Relaxed structures from a DFT study of an O vacancy near the interface of amorphous HfO2 on amorphous In3GaZn2O8

They can include metastable forms and reference structures, such as a clean host or a free molecule. Learned potentials proposed many of the starting structures, and made any amorphous part.

A periodic cell (Ga10Hf40In30O159Zn20), relaxed in r2SCAN:
259
Lattice="11 0 0 0 11 0 0 0 26.6804" pbc="T T T"
O 4.327 5.723 0.344
In 1.744 9.247 0.263
O 5.111 0.015 0.494
O 3.492 8.256 0.696
Ga 0.87 4.067 0.804
In 9.65 1.833 0.958
O 10.541 5.384 0.956
Zn 5.096 1.867 1.101
O 0.43 7.753 1.103
O 7.003 5.335 1.413
Zn 6.938 7.426 1.427
O 7.499 9.637 1.459
O 8.891 7.334 1.64
In 9.656 9.412 1.794
In 4.863 9.52 1.932
O 0.715 10.184 1.859
O 0.624 2.607 2.032
In 1.906 0.915 2.058
O 1.925 5.028 2.114
In 3.627 6.537 2.097
Zn 7.246 0.421 2.22
In 8.872 5.269 2.313
Zn 5.928 4.145 2.429
Ga 0.736 6.503 2.442
O 9.259 0.457 2.501
O 3.627 2.114 2.461
O 6.497 2.325 2.472
O 5.377 7.625 2.734
O 9.186 3.256 2.842
O 3.194 10.392 2.94
Zn 3.121 3.77 3.306
O 2.106 7.438 3.275
O 4.614 5.055 3.461
O 5.844 10.704 3.457
O 10.552 5.842 3.731
In 1.536 9.384 3.814
Zn 4.259 0.849 3.932
In 0.073 3.645 3.92
O 10.219 9.096 3.885
Zn 7.767 2.42 3.965
O 1.01 0.648 4.225
O 7.88 5.657 4.223
In 9.956 0.183 4.534
In 5.661 6.667 4.632
In 9.203 7.412 4.658
O 2.02 3.717 4.887
O 7.225 8.078 4.93
O 7.991 0.694 4.959
In 6.603 9.961 5.292
O 10.501 2.838 5.699
O 7.142 3.135 5.697
O 3.801 6.867 5.726
O 1.783 9.027 5.845
Ga 7.762 4.829 5.867
In 1.25 1.513 6.177
Ga 4.183 0.579 6.296
In 2.626 5.207 6.267
O 4.701 9.703 6.27
O 6.136 5.56 6.375
O 9.827 7.991 6.539
O 10.587 0.072 6.567
Ga 3.37 8.447 6.56
In 7.601 1.402 6.97
Zn 5.463 3.537 6.979
Zn 0.247 9.22 6.968
O 8.954 5.319 7.142
O 7.406 10.338 7.204
O 5.487 1.553 7.281
O 2.719 0.505 7.418
O 0.95 5.471 7.413
O 3.799 4.218 7.603
In 10.517 3.904 7.672
Ga 9.08 7.045 7.875
O 0.792 2.26 8.123
O 9.004 2.349 8.11
Zn 6.222 6.139 8.182
O 2.96 8.181 8.388
In 10.28 0.585 8.611
O 7.491 7.524 8.692
O 6.342 4.133 8.786
O 0.534 9.778 8.866
Zn 1.231 6.524 9.009
In 7.008 9.659 9.084
In 2.657 10.189 9.128
Zn 5.303 1.216 9.249
O 10.299 7.01 9.247
Zn 2.071 2.195 9.49
O 4.806 10.343 9.601
O 7.187 1.154 9.666
In 4.351 4.455 9.681
O 9.055 10.016 9.719
In 7.964 3.34 9.796
O 9.967 4.275 9.786
O 5.227 6.465 9.819
O 3.998 2.431 9.899
O 2.611 5.605 10.15
Ga 10.527 8.78 10.264
In 3.516 7.506 10.411
O 10.363 1.228 10.559
O 2.283 0.522 10.658
O 1.224 7.783 10.718
Ga 9.722 5.925 10.809
In 6.917 7.08 11.117
O 6.546 9.119 11.094
In 8.451 0.559 11.24
O 7.932 5.272 11.19
O 1.63 3.011 11.257
O 9.112 7.681 11.334
Ga 5.022 10.086 11.604
In 10.564 3.055 11.661
O 3.425 9.082 11.717
Zn 0.756 0.388 11.822
O 8.434 2.69 11.786
In 3.583 1.933 11.956
O 4.06 4.111 12.045
O 10.871 9.663 12.034
In 2.033 4.876 12.09
O 5.405 0.852 12.229
O 10.831 5.234 12.166
O 5.343 6.808 12.563
In 1.438 8.345 12.77
Zn 8.068 4.248 12.941
O 8.057 10.665 13.026
In 9.178 8.802 13.121
O 10.809 1.492 13.161
Ga 4.989 5.152 13.233
O 2.593 0.973 13.542
O 2.252 6.471 13.455
O 5.192 9.84 13.686
O 6.383 4.099 13.765
O 1.216 3.905 13.944
O 10.724 7.564 13.902
Zn 5.844 8.021 14.016
O 7.72 7.719 14.058
Hf 6.362 0.399 14.219
O 9.261 4.638 14.403
Hf 0.084 5.655 14.393
Zn 3.375 10.362 14.363
Zn 9.789 0.717 14.703
Hf 1.187 2.041 14.687
O 2.257 8.764 14.73
O 4.328 5.299 14.985
O 5.216 1.929 15.075
O 8.083 0.423 15.394
Hf 3.123 6.96 15.397
O 0.487 10.938 15.386
Zn 8.328 6.729 15.542
O 10.437 2.421 15.681
Hf 5.84 3.907 15.744
O 4.891 7.967 15.708
O 1.533 5.832 15.963
O 2.474 2.394 16.219
O 5.856 10.764 16.18
O 10.043 5.986 16.26
O 3.117 10.746 16.308
O 7.516 2.814 16.356
Hf 9.282 3.898 16.409
O 6.983 5.456 16.36
Hf 1.371 9.743 16.67
Hf 4.355 1.229 16.841
O 7.657 7.947 17.049
Hf 5.824 8.938 17.209
Hf 7.806 0.933 17.319
O 4.694 3.411 17.329
O 2.517 7.829 17.337
O 10.816 8.306 17.393
O 0.126 4.107 17.617
Hf 0.651 6.438 17.709
O 9.499 10.693 17.661
Hf 2.01 3.327 17.907
O 8.638 4.652 18.212
O 5.959 1.287 18.313
O 9.233 2.07 18.29
Hf 7.098 6.026 18.335
Hf 9.049 8.821 18.337
O 5.323 7.393 18.442
O 4.508 9.905 18.54
O 7.242 10.039 18.529
O 1.302 10.677 18.486
O 3.369 1.905 18.676
O 2.196 5.163 18.764
O 0.898 2.14 19.134
Hf 10.492 0.563 19.246
O 5.996 4.825 19.34
Hf 5.25 3.011 19.433
Hf 10.05 3.671 19.444
Hf 3.603 8.149 19.354
O 10.686 5.862 19.531
O 8.364 7.191 19.492
O 1.479 7.707 19.752
O 10.02 9.491 20.009
Hf 5.924 10.714 20.045
Hf 2.515 0.676 20.084
O 6.83 2.437 20.514
O 4.528 1.045 20.726
O 9.837 1.938 20.737
O 8.717 4.505 20.743
Hf 1.537 5.769 20.664
O 3.632 6.599 20.672
O 2.736 9.702 20.729
O 5.12 9.06 20.934
O 0.658 0.185 21.02
O 4.302 3.699 21.139
O 0.486 3.989 21.07
Hf 9.308 6.346 21.146
Hf 0.72 9.075 21.195
O 7.36 10.673 21.399
O 2.315 1.932 21.719
O 0.111 6.977 21.907
Hf 7.504 3.471 22.001
Hf 0.335 2.143 22.099
O 8.047 7.61 22.104
Hf 4.418 5.499 22.212
O 6.433 5.199 22.397
Hf 4.164 2.158 22.646
O 2.28 5.628 22.551
Hf 3.929 9.137 22.588
Hf 8.227 9.527 22.67
O 1.984 8.558 22.822
O 10.242 9.406 22.803
O 4.195 0.044 23.117
O 8.882 5.36 23.108
O 6.207 2.363 23.273
O 8.912 2.61 23.299
O 4.825 7.363 23.284
O 4.058 4.061 23.625
O 0.648 0.665 23.747
Hf 7.282 6.579 23.814
Hf 1.369 6.867 23.829
O 0.452 3.237 23.852
O 7.3 8.637 24.275
O 8.638 10.914 24.27
O 3.245 1.863 24.577
Hf 9.749 4.199 24.562
Hf 7.544 1.7 24.69
Hf 10.538 10.245 24.693
O 6.161 0.178 24.908
O 10.956 5.901 24.924
O 3.779 9.2 24.853
O 5.778 5.787 25.018
O 2.823 6.298 25.055
O 0.613 8.499 25.237
Hf 4.151 0.124 25.258
Hf 1.21 1.883 25.3
O 8.096 3.484 25.543
O 8.423 6.246 25.52
Hf 3.883 4.294 25.601
Hf 4.502 7.375 25.587
Hf 7.311 9.88 26.068
O 10.854 0.57 26.21
O 9.32 9.125 26.211
O 10.65 3.123 26.26
O 2.206 3.499 26.349
Zn 6.791 4.677 26.301
O 5.327 3.142 26.362
Hf 10.059 7.107 26.356
O 2.413 0.314 26.511
O 6.054 8.299 26.568
O 7.946 0.95 26.663

A periodic cell (Ga10Hf40In30O159Zn20, charge +2), relaxed in r2SCAN:
259
Lattice="11 0 0 0 11 0 0 0 26.6804" pbc="T T T"
O 7.968 0.928 0.026
In 1.751 9.242 0.263
O 4.374 5.746 0.352
O 5.048 0.045 0.564
Ga 0.903 4.03 0.818
O 3.505 8.284 0.77
In 9.716 1.794 0.959
O 10.597 5.375 0.969
Zn 5.092 1.899 1.118
O 0.436 7.789 1.163
O 7.051 5.325 1.445
Zn 6.964 7.424 1.466
O 7.523 9.606 1.478
O 8.917 7.307 1.666
In 9.707 9.362 1.806
In 2.033 0.923 1.994
O 0.681 2.558 2.024
In 4.849 9.538 1.987
O 0.832 10.201 1.976
Zn 7.314 0.438 2.115
O 1.986 5.012 2.076
In 3.699 6.527 2.119
Zn 5.945 4.16 2.45
In 8.929 5.22 2.359
Ga 0.758 6.438 2.44
O 9.366 0.383 2.47
O 6.491 2.327 2.464
O 3.657 2.157 2.563
O 9.212 3.166 2.811
O 5.419 7.646 2.81
O 3.212 10.479 3.156
Zn 3.059 3.833 3.313
O 2.159 7.317 3.32
O 5.874 10.771 3.413
O 4.623 5.04 3.492
O 10.572 5.841 3.724
In 1.62 9.231 3.779
Zn 7.752 2.374 3.918
O 10.323 9.064 3.904
Zn 4.413 0.932 3.984
In 0.017 3.317 4.054
O 7.912 5.609 4.256
In 10.096 0.107 4.514
O 0.829 1.286 4.58
In 9.259 7.354 4.635
In 5.761 6.602 4.684
O 8.084 0.604 4.788
O 1.975 3.717 4.967
O 7.298 8.077 5.023
In 6.61 9.958 5.161
O 7.089 2.959 5.724
O 9.769 3.611 5.705
O 4.345 1.551 5.838
Ga 8.047 4.601 5.843
O 3.832 6.833 5.778
O 1.705 9.053 5.843
O 4.645 9.561 6.08
In 2.171 1.836 6.229
In 2.602 5.267 6.28
O 6.219 5.357 6.286
O 9.864 7.914 6.521
Ga 3.288 8.408 6.558
In 8.121 1.375 6.746
Zn 5.416 3.471 6.664
O 9.991 10.985 6.665
Zn 0.145 9.283 6.945
Ga 4.566 0.097 7.148
O 6.671 10.908 7.083
O 3.703 3.938 7.421
O 8.68 5.339 7.465
O 0.971 5.562 7.464
O 2.734 0.307 7.575
In 10.52 4.038 7.72
O 0.902 2.344 7.892
Ga 9.034 7.114 7.89
Zn 6.445 5.974 8.066
O 9.122 2.369 8.188
O 2.949 8.112 8.409
In 10.503 0.674 8.585
O 7.418 7.695 8.591
O 6.277 3.887 8.661
O 0.517 9.774 8.841
Zn 1.298 6.724 8.995
In 7.005 9.841 8.964
O 4.857 10.558 8.973
O 10.276 7.056 9.252
In 2.617 10.043 9.336
Zn 2.022 2.155 9.444
In 4.327 4.389 9.464
O 7.252 1.083 9.669
In 7.975 3.368 9.733
O 5.34 6.3 9.663
O 9.031 10.039 9.653
O 10.017 4.28 9.818
Zn 5.418 1.262 9.907
O 3.944 2.417 9.867
O 2.669 5.639 10.089
Ga 10.455 8.807 10.238
In 3.753 7.389 10.439
O 10.436 1.248 10.546
O 2.212 0.558 10.672
O 1.175 7.856 10.73
Ga 9.723 5.943 10.777
O 6.329 9.112 10.873
In 6.932 7.116 10.954
O 7.917 5.28 11.097
In 8.561 0.556 11.23
O 1.589 3.062 11.181
O 9.027 7.701 11.316
O 3.45 9.195 11.339
O 8.425 2.696 11.733
In 10.553 3.08 11.694
Ga 5.038 10.024 11.789
Zn 0.735 0.38 11.89
O 5.268 0.857 11.981
In 3.431 2.003 11.963
O 3.995 4.109 12.048
In 2.004 4.926 12.012
O 10.753 9.693 12.032
O 10.816 5.288 12.156
O 5.236 6.861 12.401
In 1.296 8.314 12.77
Zn 8.049 4.267 12.882
O 7.898 10.627 12.935
In 9.083 8.798 13.121
O 10.744 1.486 13.179
Ga 4.949 5.184 13.166
O 2.207 6.48 13.415
O 2.523 0.973 13.532
O 6.363 4.168 13.704
O 5.136 9.865 13.674
O 1.168 3.889 13.883
O 10.629 7.562 13.91
O 7.634 7.688 14.036
Zn 5.771 7.969 13.988
Hf 6.386 0.4 14.286
O 9.246 4.6 14.365
Hf 0.045 5.638 14.371
Zn 3.293 10.406 14.407
O 2.242 8.771 14.636
Hf 1.151 2.062 14.707
Zn 9.813 0.691 14.778
O 4.332 5.351 14.934
O 5.203 1.924 15.006
O 8.096 0.341 15.389
Hf 3.078 6.973 15.366
O 0.506 10.934 15.398
Zn 8.303 6.745 15.536
O 10.417 2.412 15.706
Hf 5.833 3.921 15.693
O 4.85 7.994 15.675
O 1.501 5.819 15.924
O 2.468 2.416 16.205
O 10.008 5.972 16.236
O 5.839 10.766 16.159
O 7.497 2.771 16.289
O 6.995 5.426 16.344
O 3.103 10.751 16.333
Hf 9.24 3.901 16.401
Hf 1.353 9.732 16.722
Hf 4.345 1.255 16.834
O 7.635 7.936 17.043
Hf 5.798 8.919 17.206
Hf 7.801 0.923 17.334
O 4.726 3.395 17.286
O 2.462 7.84 17.273
O 10.787 8.292 17.396
O 0.099 4.107 17.605
Hf 0.631 6.423 17.69
O 9.492 10.686 17.668
Hf 1.975 3.324 17.909
O 8.615 4.635 18.205
O 5.949 1.278 18.302
O 9.194 2.061 18.302
Hf 7.085 6.013 18.332
Hf 9.029 8.81 18.348
O 5.3 7.372 18.415
O 4.503 9.885 18.536
O 7.224 10.035 18.511
O 1.284 10.667 18.504
O 3.361 1.913 18.665
O 2.181 5.16 18.742
O 0.873 2.132 19.127
Hf 10.469 0.555 19.268
O 5.979 4.819 19.338
Hf 5.25 3.005 19.436
Hf 10.036 3.667 19.446
Hf 3.619 8.141 19.403
O 10.679 5.862 19.522
O 8.345 7.176 19.489
O 1.502 7.706 19.751
O 10.011 9.478 20.013
Hf 5.906 10.692 20.044
Hf 2.506 0.678 20.09
O 6.82 2.42 20.518
O 4.518 1.025 20.72
O 9.82 1.94 20.744
O 8.704 4.499 20.741
Hf 1.538 5.763 20.665
O 3.64 6.563 20.674
O 2.727 9.71 20.747
O 5.089 9.019 20.915
O 0.644 0.183 21.024
O 0.483 3.983 21.058
Hf 9.309 6.337 21.147
O 4.312 3.678 21.152
Hf 0.72 9.066 21.201
O 7.337 10.628 21.4
O 2.314 1.92 21.727
O 0.121 6.967 21.898
Hf 7.514 3.443 22.01
Hf 0.33 2.138 22.103
O 8.049 7.594 22.109
Hf 4.426 5.474 22.227
O 6.443 5.171 22.414
O 2.285 5.611 22.555
Hf 3.924 9.126 22.606
Hf 4.173 2.133 22.656
Hf 8.226 9.508 22.682
O 1.983 8.55 22.833
O 10.242 9.387 22.806
O 4.247 0.02 23.13
O 8.904 5.344 23.111
O 6.22 2.329 23.29
O 8.923 2.589 23.315
O 4.816 7.359 23.297
O 4.066 4.036 23.644
O 0.642 0.653 23.744
Hf 7.308 6.55 23.821
Hf 1.387 6.847 23.84
O 0.465 3.229 23.853
O 7.316 8.608 24.292
O 8.644 10.89 24.295
O 3.243 1.815 24.571
Hf 9.759 4.186 24.573
Hf 7.553 1.686 24.716
Hf 10.552 10.22 24.692
O 10.977 5.883 24.935
O 3.761 9.194 24.887
O 6.178 0.155 24.979
O 5.799 5.785 25.024
O 2.841 6.292 25.078
Hf 4.173 0.111 25.281
Hf 1.223 1.873 25.287
O 0.633 8.476 25.256
O 8.453 6.224 25.533
O 8.104 3.471 25.554
Hf 3.897 4.311 25.614
Hf 4.529 7.376 25.597
Hf 7.355 9.834 26.081
O 10.897 0.526 26.22
O 9.352 9.098 26.227
O 10.673 3.105 26.262
Zn 6.815 4.682 26.327
O 5.334 3.152 26.376
O 2.238 3.469 26.351
Hf 10.084 7.075 26.379
O 2.431 0.308 26.547
O 6.065 8.292 26.593

A periodic cell (Ga10Hf40In30O159Zn20, charge +2), relaxed in HSE06:
259
Lattice="11 0 0 0 11 0 0 0 26.6804" pbc="T T T"
O 7.96 0.995 0.019
In 1.732 9.28 0.245
O 4.376 5.817 0.326
O 5.016 0.106 0.588
O 3.487 8.338 0.732
Ga 0.887 4.098 0.782
In 9.707 1.836 0.949
O 10.572 5.425 0.923
Zn 5.15 1.979 1.015
O 0.391 7.863 1.138
O 7.062 5.305 1.446
Zn 6.933 7.426 1.438
O 7.522 9.65 1.435
O 8.88 7.343 1.562
In 9.679 9.389 1.78
In 2.02 0.985 1.934
O 0.802 10.271 1.922
O 0.686 2.615 1.983
O 1.975 5.137 1.979
In 4.849 9.546 1.955
In 3.687 6.581 2.094
Zn 7.308 0.435 2.159
In 8.946 5.277 2.345
Ga 0.75 6.528 2.413
O 9.312 0.42 2.47
O 3.626 2.271 2.451
Zn 5.988 4.178 2.517
O 6.356 2.271 2.613
O 9.212 3.205 2.741
O 5.398 7.673 2.761
O 3.222 10.576 3.071
Zn 3.033 3.937 3.25
O 2.145 7.446 3.252
O 4.628 5.102 3.457
O 5.905 10.684 3.469
Zn 4.627 1.059 3.56
O 10.527 5.999 3.659
In 1.587 9.346 3.688
Zn 7.842 2.437 3.943
O 10.273 9.103 3.869
In 0.058 3.312 4.024
O 7.912 5.66 4.219
O 0.742 1.213 4.431
In 9.922 0.099 4.511
In 9.212 7.408 4.624
In 5.732 6.637 4.675
O 1.91 3.917 4.78
O 8.013 0.704 4.922
O 7.261 8.119 4.897
In 6.599 9.968 5.294
O 7.071 3.161 5.591
O 9.815 3.677 5.608
O 3.741 6.906 5.655
Ga 8.088 4.684 5.816
O 1.771 9.411 5.758
In 2.55 5.26 6.218
O 4.675 9.655 6.237
O 6.278 5.525 6.323
In 1.395 0.848 6.36
O 9.86 7.825 6.537
Ga 3.268 8.472 6.474
O 10.482 10.922 6.55
O 5.363 1.508 6.691
Zn 5.449 3.583 6.765
In 7.489 1.484 6.875
Zn 0.214 9.084 6.973
O 7.341 10.42 7.18
Ga 4.531 0.079 7.432
O 3.789 4.222 7.449
O 8.758 5.233 7.467
O 0.959 5.448 7.475
In 10.531 3.897 7.642
O 2.74 0.281 7.781
O 0.752 2.134 7.922
Ga 9.104 6.963 7.927
O 8.986 2.287 8.014
Zn 6.317 5.996 8.148
O 2.7 8.101 8.195
In 10.13 0.538 8.564
O 6.272 3.989 8.734
O 7.497 7.506 8.716
O 0.37 9.741 8.842
Zn 1.406 6.661 8.953
In 7.014 9.603 9.016
O 5.013 10.456 9.112
Zn 2.056 1.898 9.327
O 10.352 6.982 9.293
In 4.258 4.403 9.485
In 2.434 9.699 9.533
O 7.27 1.233 9.672
In 7.982 3.349 9.701
O 8.958 10.002 9.745
O 3.926 2.391 9.834
O 9.995 4.184 9.777
O 5.232 6.34 9.81
Zn 5.433 1.26 9.914
O 2.609 5.614 10.196
Ga 10.412 8.76 10.252
O 10.339 1.163 10.513
O 2.217 0.399 10.685
O 1.267 8.034 10.688
Ga 9.737 5.856 10.762
In 6.951 7.022 10.953
O 6.487 9.052 11.018
O 1.582 2.929 11.149
O 7.951 5.226 11.127
In 3.74 7.111 11.109
In 8.454 0.561 11.258
O 9.071 7.629 11.322
O 3.568 9.111 11.379
In 10.542 2.989 11.585
O 8.439 2.675 11.748
Zn 0.667 0.344 11.823
Ga 5.117 9.995 11.765
In 3.411 1.909 11.898
O 5.29 0.828 11.97
O 3.989 4.036 12.075
In 1.974 4.76 12.059
O 10.821 5.199 12.143
O 10.725 9.645 12.071
O 5.38 6.74 12.533
In 1.259 8.277 12.77
Zn 8 4.185 12.892
O 7.931 10.644 12.996
O 2.579 6.57 13.085
In 9.075 8.763 13.089
O 10.793 1.479 13.161
Ga 4.92 5.067 13.246
O 2.589 0.984 13.556
O 5.175 9.855 13.678
O 6.343 4.075 13.775
O 10.651 7.45 13.837
O 1.205 3.901 13.909
Zn 5.832 7.979 14.031
O 7.693 7.747 14.131
Hf 6.393 0.393 14.318
Hf 10.933 5.537 14.349
O 9.168 4.548 14.401
Zn 3.31 10.375 14.382
O 2.235 8.745 14.577
Hf 1.179 2.023 14.69
Zn 9.818 0.704 14.758
O 4.304 5.308 14.988
O 5.21 1.898 15.075
Hf 3.096 6.996 15.329
O 8.102 0.39 15.417
O 0.516 10.934 15.404
Zn 8.286 6.726 15.596
O 10.444 2.426 15.675
O 4.859 7.98 15.694
Hf 5.819 3.903 15.763
O 1.461 5.883 15.769
O 2.465 2.368 16.222
O 9.992 5.932 16.228
O 5.861 10.744 16.184
O 3.117 10.699 16.319
O 7.479 2.777 16.361
Hf 9.241 3.853 16.439
O 6.954 5.435 16.387
Hf 1.356 9.727 16.735
Hf 4.335 1.214 16.859
O 7.64 7.93 17.088
O 2.415 7.818 17.19
Hf 5.811 8.914 17.227
O 4.674 3.377 17.325
Hf 7.805 0.922 17.357
O 10.776 8.281 17.394
O 0.138 4.117 17.586
Hf 0.639 6.401 17.609
O 9.489 10.696 17.695
Hf 2.017 3.32 17.905
O 8.645 4.662 18.213
O 5.951 1.269 18.324
O 9.241 2.094 18.259
Hf 7.096 6.018 18.363
Hf 9.044 8.816 18.374
O 5.315 7.389 18.451
O 4.514 9.898 18.541
O 7.229 10.036 18.526
O 1.29 10.677 18.506
O 3.368 1.895 18.679
O 2.184 5.191 18.687
O 0.9 2.152 19.129
Hf 10.492 0.583 19.261
O 5.988 4.804 19.326
Hf 10.072 3.7 19.441
Hf 5.253 2.998 19.456
O 10.712 5.906 19.497
O 8.355 7.193 19.513
Hf 3.675 8.172 19.476
O 1.571 7.761 19.779
O 10.034 9.501 20.018
Hf 5.907 10.715 20.043
Hf 2.508 0.706 20.113
O 6.837 2.435 20.519
Hf 1.56 5.805 20.627
O 4.527 1.05 20.731
O 9.843 1.975 20.719
O 8.729 4.522 20.729
O 3.666 6.537 20.651
O 2.742 9.76 20.783
O 5.079 9.031 20.924
O 0.647 0.216 21.021
O 0.503 4.021 21.035
Hf 9.335 6.358 21.144
O 4.331 3.696 21.164
Hf 0.734 9.098 21.206
O 7.334 10.637 21.389
O 2.321 1.952 21.733
O 0.141 7.007 21.878
Hf 7.518 3.487 21.997
Hf 0.338 2.177 22.093
O 8.083 7.624 22.11
Hf 4.423 5.503 22.24
O 6.445 5.215 22.397
O 2.285 5.655 22.53
Hf 3.917 9.177 22.633
Hf 4.181 2.169 22.666
Hf 8.234 9.538 22.677
O 1.985 8.588 22.84
O 10.246 9.426 22.807
O 4.26 0.067 23.142
O 8.901 5.369 23.083
O 6.227 2.374 23.28
O 8.918 2.631 23.299
O 4.798 7.399 23.281
O 4.057 4.068 23.644
O 0.629 0.704 23.732
O 0.457 3.272 23.834
Hf 7.31 6.587 23.795
Hf 1.382 6.88 23.819
O 7.305 8.646 24.271
O 8.633 10.926 24.282
O 3.238 1.846 24.57
Hf 9.754 4.23 24.562
Hf 7.556 1.732 24.704
Hf 10.549 10.266 24.685
O 10.969 5.93 24.909
O 3.765 9.24 24.864
O 6.169 0.214 25.001
O 5.794 5.842 24.999
O 2.843 6.327 25.051
O 0.635 8.527 25.24
Hf 4.163 0.152 25.283
Hf 1.211 1.923 25.27
O 8.101 3.515 25.526
O 8.449 6.248 25.49
Hf 3.876 4.384 25.603
Hf 4.527 7.424 25.579
Hf 7.361 9.879 26.058
O 10.88 0.585 26.202
O 10.665 3.146 26.242
O 9.352 9.151 26.194
O 5.343 3.235 26.327
O 2.225 3.518 26.324
Zn 6.82 4.74 26.305
Hf 10.061 7.117 26.359
O 2.409 0.338 26.517
O 6.052 8.353 26.574
